Mg2NaInSe4 (Cm)

Mg2NaInSe4 was modelled from Mg2AgInSe4 (Cm; itself a constructed crystal) by replacing Ag by Na.

We optimised the atoms and lattice with plane-wave HSE06 in our DFT code, keeping the symmetry. For comparison we relaxed it with r2SCAN (our DFT code), the machine-learned potential PET-MAD-S 1.6 and Hartree-Fock (our DFT code).

Computing times, on virtual CPUs of a shared Intel Xeon server
Method | k-points | One run
HSE06 (our DFT code) | 9×6×9 | 2.6 min on 16 CPUs
r2SCAN (our DFT code) | 9×6×9 | 3.9 min on 4 CPUs
Hartree-Fock (our DFT code) | 4×2×4 | 3.6 min on 2 CPUs
PET-MAD-S 1.6 | n/a | under 1 s on 1 CPU
One run is the wall time to compute the 8-atom cell from scratch, at fixed geometry with those k-points, plus any analysis of its bands, orbitals and charges, which differs between methods. Semilocal runs correct the energies, forces and stresses of Hartree-Fock (our DFT code) for a coarse k-mesh, and a single run's time leaves them out.

Hartree-Fock is exact exchange with no correlation, and so no screening. Hartree-Fock typically makes a semiconductor's gap 5.9 eV too wide.

The crystal is monoclinic (Cm). Its primitive cell in extended XYZ format, in Å:
8
Lattice="0 4.2717 0 -3.403 0 6.7221 7.8447 -2.1358 0.0532" pbc="T T T"
Mg 2.783 2.136 2.933
Mg 0.941 0 6.105
Se 2.093 2.136 5.385
Se 0.626 2.136 1.587
Se 4.143 0 2.087
Se -1.341 0 4.759
Na -3.382 0 6.699
In -1.302 2.136 3.208

Na has 4 Se at 2.74 to 2.82 Å; Mg has 4 Se at 2.53 to 2.71 Å; In has 4 Se at 2.52 to 2.67 Å.

Property | Method and value
Band gap (eV) | HSE06 gives 1.95, r2SCAN gives 1.46, Hartree-Fock gives 7.80
Formation energy (eV/atom) | HSE06 gives −1.137, r2SCAN gives −1.190, PET-MAD-S 1.6 gives −1.195
Volume per atom (Å³) | HSE06 gives 28.25, r2SCAN gives 28.11, PET-MAD-S 1.6 gives 28.09, Hartree-Fock gives 29.65
Bulk modulus (GPa) | PET-MAD-S 1.6 gives 36
Harmonic-mean electron mass (m_e) | r2SCAN gives 0.219

In HSE06 the gap is direct. Hartree-Fock in the program VASP has no result, as it failed a test of convergence.

At 0 K, PET-MAD-S 1.6 finds no imaginary vibration in a supercell of 16 atoms.